Relaxed surfaces of Hf3AuN (Cmcm)

Miller indices refer to the conventional cell with roughly a = 3.3 Å, b = 11.5 Å, c = 8.9 Å. A slab's termination, or an adsorbate's site, needn't be the most stable one. Unless it was free, the lattice is the bulk crystal's, which may come from another functional.

A (130) slab (10 Au, 30 Hf and 10 N atoms), relaxed in r2SCAN:
50
Lattice="7.5637 0 0 0 8.9057 0 0 0 26.2571" pbc="T T F"
Au 2.148 6.679 7.575
Hf 7.509 4.852 7.945
Hf 4.937 6.679 7.949
Hf 7.509 8.506 7.945
N 5.415 0.02 8.11
N 5.415 4.433 8.11
Hf 3.266 0.441 8.464
Au 1.088 2.226 8.522
Hf 3.266 4.012 8.464
Hf 5.783 2.226 8.658
Au 0.009 6.679 9.939
Hf 2.851 6.679 10.252
Hf 5.388 4.882 10.41
Hf 5.388 8.477 10.41
N 3.172 0.012 10.632
N 3.172 4.441 10.632
Hf 0.978 0.447 10.88
Hf 0.978 4.006 10.88
Hf 3.594 2.226 10.95
Au 6.425 2.226 11.351
Au 5.269 6.679 12.554
Hf 3.131 4.856 12.804
Hf 0.568 6.679 12.765
Hf 3.131 8.502 12.804
N 0.978 0 13.129
N 0.978 4.453 13.129
Hf 6.388 0.403 13.453
Hf 1.388 2.226 13.492
Hf 6.388 4.05 13.453
Au 4.251 2.226 13.703
Au 3.095 6.679 14.906
Hf 5.926 6.679 15.307
Hf 0.978 4.899 15.377
Hf 0.978 8.459 15.377
N 6.348 4.465 15.625
N 6.348 8.894 15.625
Hf 4.132 0.429 15.847
Hf 4.132 4.024 15.847
Hf 6.669 2.226 16.005
Au 1.947 2.226 16.318
Hf 3.737 6.679 17.599
Au 0.868 6.679 17.735
Hf 6.254 4.894 17.793
Hf 6.254 8.465 17.793
N 4.104 4.473 18.147
N 4.104 8.885 18.147
Hf 2.01 0.399 18.312
Hf 4.583 2.226 18.308
Hf 2.01 4.054 18.312
Au 7.372 2.226 18.682

A (010) slab (6 Au, 18 Hf and 6 N atoms), relaxed in r2SCAN:
30
Lattice="3.3271 0 0 0 8.9057 0 0 0 32.0408" pbc="T T F"
Au 0 6.679 7.256
Hf 1.664 5.051 8.939
Hf 1.664 8.308 8.939
Hf 0 2.226 9.732
N 0 4.489 10.324
N 0 8.869 10.324
Hf 0 6.679 10.997
Hf 1.664 0.463 11.728
Hf 1.664 3.99 11.728
Au 0 2.226 13.205
Au 1.664 6.679 13.251
Hf 0 4.851 14.564
Hf 0 8.507 14.564
Hf 1.664 2.226 15.527
N 1.664 0 16.02
N 1.664 4.453 16.02
Hf 1.664 6.679 16.514
Hf 0 0.398 17.477
Hf 0 4.054 17.477
Au 1.664 2.226 18.79
Au 0 6.679 18.835
Hf 1.664 4.916 20.313
Hf 1.664 8.443 20.313
Hf 0 2.226 21.044
N 0 0.036 21.717
N 0 4.416 21.717
Hf 0 6.679 22.309
Hf 1.664 0.598 23.102
Hf 1.664 3.855 23.102
Au 0 2.226 24.785

A (011) slab (6 Au, 18 Hf and 6 N atoms), relaxed in r2SCAN:
30
Lattice="3.3271 0 0 0 14.4404 0 0 0 24.8781" pbc="T T F"
Hf 0 13.415 7.721
Hf 1.664 10.858 7.884
Hf 0 3.073 8.502
Au 1.664 0.897 8.859
N 1.664 4.472 8.881
Au 1.664 8.173 8.951
N 0 11.727 9.051
Hf 0 5.902 9.437
Hf 1.664 12.604 10.268
Hf 0 9.968 10.418
Hf 1.664 3.508 11.039
Hf 0 0.861 11.202
Hf 1.664 7.569 11.824
Au 0 5.372 12.346
N 1.664 1.728 12.439
N 0 8.948 12.439
Au 0 12.524 12.532
Hf 1.664 10.327 13.055
Hf 0 2.595 13.676
Hf 1.664 14.388 13.84
Hf 0 7.929 14.46
Hf 1.664 5.292 14.61
Hf 0 11.994 15.441
N 0 6.169 15.827
Au 1.664 9.723 15.927
Au 1.664 2.559 16.019
N 1.664 13.424 15.997
Hf 0 0.383 16.376
Hf 1.664 7.038 16.994
Hf 0 4.481 17.157

A (001) slab (4 Au, 12 Hf and 4 N atoms), relaxed in r2SCAN with the first 10 atoms held:
20
Lattice="3.3271 0 0 1.6635 5.6837 0 0 0 31.0042" pbc="T T F"
Hf 1.664 1.446 11.953
N 0 0 12.372
Hf 3.327 4.238 12.791
Hf 3.327 0.517 14.599
Au 1.664 2.847 14.599
Hf 3.327 4.238 16.406
N 0 0 16.825
Hf 1.664 1.446 17.244
Au 3.327 2.837 19.051
Hf 1.664 5.167 19.051
Hf 3.327 4.146 7.65
N 1.664 5.577 7.832
Hf 1.664 1.344 8.251
Au 3.327 2.754 10.096
Hf 1.664 5.149 10.181
Hf 1.664 1.437 20.843
N 1.664 5.677 21.229
Hf 3.327 4.217 21.728
Hf 3.327 0.44 23.37
Au 1.664 2.815 23.486
